Relaxed crystal structures

Rb2SnAs2Se6 (P-3), relaxed in r2SCAN+rVV10:
{"group": "P-3", "cell": {"a": 7.103, "c": 7.62}, "sites": [["Rb", "2d", "1/3", "2/3", 0.3908], ["Sn", "1a", 0, 0, 0], ["As", "2d", "1/3", "2/3", 0.9299], ["Se", "6g", 0.1215, 0.3343, 0.7718]]}

KAg2AsSe4 (I222), relaxed in r2SCAN+rVV10:
{"group": "I222", "cell": {"a": 7.214, "b": 6.998, "c": 8.313}, "sites": [["K", "2a", 0, 0, 0], ["As", "2c", 0, 0, 0.5], ["Ag", "4j", 0, 0.5, 0.3156], ["Se", "8k", 0.1932, 0.1921, 0.3415]]}
